Relaxed surfaces of KNH2 (P21/m)

Miller indices refer to the conventional cell with roughly a = 4.5 Å, b = 3.8 Å, c = 6.1 Å, beta = 97.0°. A slab's termination, or an adsorbate's site, needn't be the most stable one. Unless it was free, the lattice is the bulk crystal's, which may come from another functional.

A (110) slab (16 H, 8 K and 8 N atoms), relaxed in r2SCAN+rVV10:
32
Lattice="5.8589 0 0 -0.4738 6.1249 0 0 0 25.6931" pbc="T T F"
H 5.546 1.489 7.494
H 2.591 5.037 7.788
N 5.539 1.582 8.515
K 2.508 1.957 8.594
K 5.456 4.406 8.745
N 2.553 4.674 8.746
H 4.958 0.781 8.782
H 2.206 5.483 9.268
H 3.564 0.7 10.728
H 0.617 5.279 11.053
N 3.024 1.321 11.339
K 0.065 1.807 11.28
K 3.002 4.109 11.475
N 0.017 4.6 11.532
H 2.502 0.638 11.895
H 5.436 5.202 12.234
H 1.11 0.56 13.459
H 4.044 5.123 13.798
N 0.67 1.161 14.161
K 3.544 1.652 14.218
K 0.622 3.954 14.413
N 3.521 4.44 14.354
H 0.07 0.483 14.64
H 2.982 5.062 14.965
H 4.339 0.279 16.425
N 3.993 1.088 16.947
K 1.089 1.355 16.948
H 1.588 4.98 16.911
K 4.038 3.804 17.099
N 1.007 4.179 17.178
H 3.955 0.725 17.905
H 1 4.273 18.199

A (111) slab (20 H, 10 K and 10 N atoms), relaxed in r2SCAN+rVV10:
40
Lattice="5.8589 0 0 1.8753 6.9271 0 0 0 28.9353" pbc="T T F"
H 1.983 3.931 7.86
H 1.923 2.502 8.533
N 1.96 3.495 8.789
K 4.877 3.81 8.975
H 4.964 6.922 9.545
K 1.928 5.879 10.142
N 4.845 6.183 10.245
H 5.936 1.85 10.318
H 4.596 6.721 11.079
H 4.774 1.197 11.174
N 5.391 2.014 11.17
K 2.411 2.497 11.367
K 5.345 4.501 12.502
H 2.949 5.724 12.564
N 2.368 4.901 12.749
H 3.548 0.431 12.873
H 1.926 5.173 13.631
N 3.019 0.696 13.708
K 5.914 1.106 13.872
H 4.346 6.773 13.869
K 2.981 3.119 15.063
H 6.425 4.379 15.067
N 5.876 3.529 15.227
H 2.985 5.979 15.304
H 5.347 3.795 16.063
N 2.543 6.252 16.186
H 1.962 5.428 16.371
K 5.425 6.651 16.433
K 0.625 1.729 17.568
N 3.504 2.211 17.766
H 4.121 3.029 17.761
H 6.175 4.432 17.856
H 2.958 2.375 18.618
N 5.925 4.97 18.69
K 2.983 5.274 18.793
H 5.806 4.23 19.391
K 4.018 0.415 19.96
N 1.076 0.73 20.146
H 1.113 1.723 20.402
H 1.053 0.294 21.075
